Relaxed crystal structures

NbI2Br3 (Pmmn), relaxed in HSE06+D3:
{"group": "Pmmn", "origin": 2, "cell": {"a": 8.159, "b": 8.297, "c": 6.774}, "sites": [["Nb", "2a", 0.25, 0.25, 0.1546], ["I", "4f", 0.5261, 0.25, 0.354], ["Br", "2a", 0.25, 0.25, 0.7996], ["Br", "4e", 0.25, 0.5466, 0.155]]}

NbBr5 (P-1), relaxed in HSE06+D3:
{"group": "P-1", "cell": {"a": 7.124, "b": 9.533, "c": 6.416, "alpha": 89.05, "beta": 117.95, "gamma": 109.44}, "sites": [["Nb", "2i", 0.2224, 0.2239, 0.1155], ["Br", "2i", 0.1874, 0.9548, 0.9384], ["Br", "2i", 0.5852, 0.3342, 0.1286], ["Br", "2i", 0.186, 0.438, 0.2634], ["Br", "2i", 0.3833, 0.1472, 0.508], ["Br", "2i", 0.0035, 0.248, 0.6941]]}

NbBr4 (C2/m), relaxed in HSE06+D3:
{"group": "I2/m", "cell": {"a": 8.552, "b": 7.081, "c": 9.136, "beta": 92.79}, "sites": [["Nb", "4g", 0, 0.2152, 0], ["Br", "4i", 0.0407, 0, 0.2211], ["Br", "4i", 0.0342, 0.5, 0.1918], ["Br", "8j", 0.2814, 0.2451, 0.967]]}

NbBr5 (P63/mmc), relaxed in HSE06+D3:
{"group": "P6_3/mmc", "cell": {"a": 7.696, "c": 8.354}, "sites": [["Nb", "2c", "1/3", "2/3", 0.25], ["Br", "4f", "1/3", "2/3", 0.5447], ["Br", "6h", 0.1528, 0.3056, 0.25]]}

Pd2IBr3 (Cc), relaxed in HSE06+D3:
{"group": "Cc", "cell": {"a": 9.664, "b": 13.105, "c": 7, "beta": 134.83}, "sites": [["Pd", "4a", 0, -0.0026, 0], ["Pd", "4a", 0.2504, 0.2528, 0.5045], ["I", "4a", 0.1884, 0.1641, 0.1235], ["Br", "4a", 0.3023, 0.0911, 0.7207], ["Br", "4a", 0.8158, 0.1611, 0.372], ["Br", "4a", 0.7, 0.0855, 0.7874]]}

Pd3IBr5 (P1), relaxed in HSE06+D3:
{"group": "P1", "cell": {"a": 7.781, "b": 8.048, "c": 4.679, "alpha": 101.32, "beta": 101.37, "gamma": 117}, "sites": [["Pd", "1a", 0.5, 0, 0], ["Pd", "1a", -0.001, 0.5027, 0.0055], ["Pd", "1a", 0.5025, 0.5098, 0.5091], ["I", "1a", 0.3724, 0.1397, 0.4047], ["Br", "1a", 0.8522, 0.2606, 0.2658], ["Br", "1a", 0.7506, 0.6047, 0.0129], ["Br", "1a", 0.62, 0.8616, 0.6137], ["Br", "1a", 0.147, 0.7388, 0.739], ["Br", "1a", 0.2552, 0.4118, 1.0029]]}

Pt2IBr3 (Cc), relaxed in HSE06+D3:
{"group": "Cc", "cell": {"a": 9.595, "b": 13.149, "c": 6.983, "beta": 134.8}, "sites": [["Pt", "4a", 0, -0.0026, 0], ["Pt", "4a", 0.2505, 0.2531, 0.5032], ["I", "4a", 0.1955, 0.1615, 0.1307], ["Br", "4a", 0.3015, 0.0945, 0.7255], ["Br", "4a", 0.808, 0.1584, 0.3625], ["Br", "4a", 0.6993, 0.0877, 0.7808]]}

Pt2IBr7 (P1), relaxed in HSE06+D3:
{"group": "P1", "cell": {"a": 6.848, "b": 7.164, "c": 7.704, "alpha": 57.18, "beta": 55.66, "gamma": 71.85}, "sites": [["Pt", "1a", 0, 0, 0], ["Pt", "1a", 0.5015, 0.4962, 0.7444], ["I", "1a", 0.7417, 0.179, 0.2783], ["Br", "1a", 0.2776, 0.3204, 0.6841], ["Br", "1a", 0.7282, 0.6779, 0.2821], ["Br", "1a", 0.7827, 0.1744, 0.7568], ["Br", "1a", 0.2174, 0.8105, 0.7124], ["Br", "1a", 0.2348, 0.8216, 0.1901], ["Br", "1a", 0.7324, 0.665, 0.7668], ["Br", "1a", 0.2615, 0.3222, 0.1679]]}

PtBr4 (Fdd2), relaxed in HSE06+D3:
{"group": "Fdd2", "cell": {"a": 11.279, "b": 11.915, "c": 7.586}, "sites": [["Pt", "8a", 0, 0, 0], ["Br", "16b", 0.1116, 0.0883, 0.2659], ["Br", "16b", 0.1182, 0.0878, 0.7777]]}

Pd2IBr3 (C2), relaxed in HSE06+D3:
{"group": "I2", "cell": {"a": 6.87, "b": 13.101, "c": 7.002, "beta": 88.17}, "sites": [["Pd", "4c", 0.0003, -0.002, 0.7495], ["Pd", "4c", 0.2523, 0.2511, 0.0063], ["I", "4c", 0.1916, 0.1641, 0.6869], ["Br", "4c", 0.3, 0.0877, 0.168], ["Br", "4c", 0.8189, 0.8387, 0.8076], ["Br", "4c", 0.6981, 0.9112, 0.3373]]}
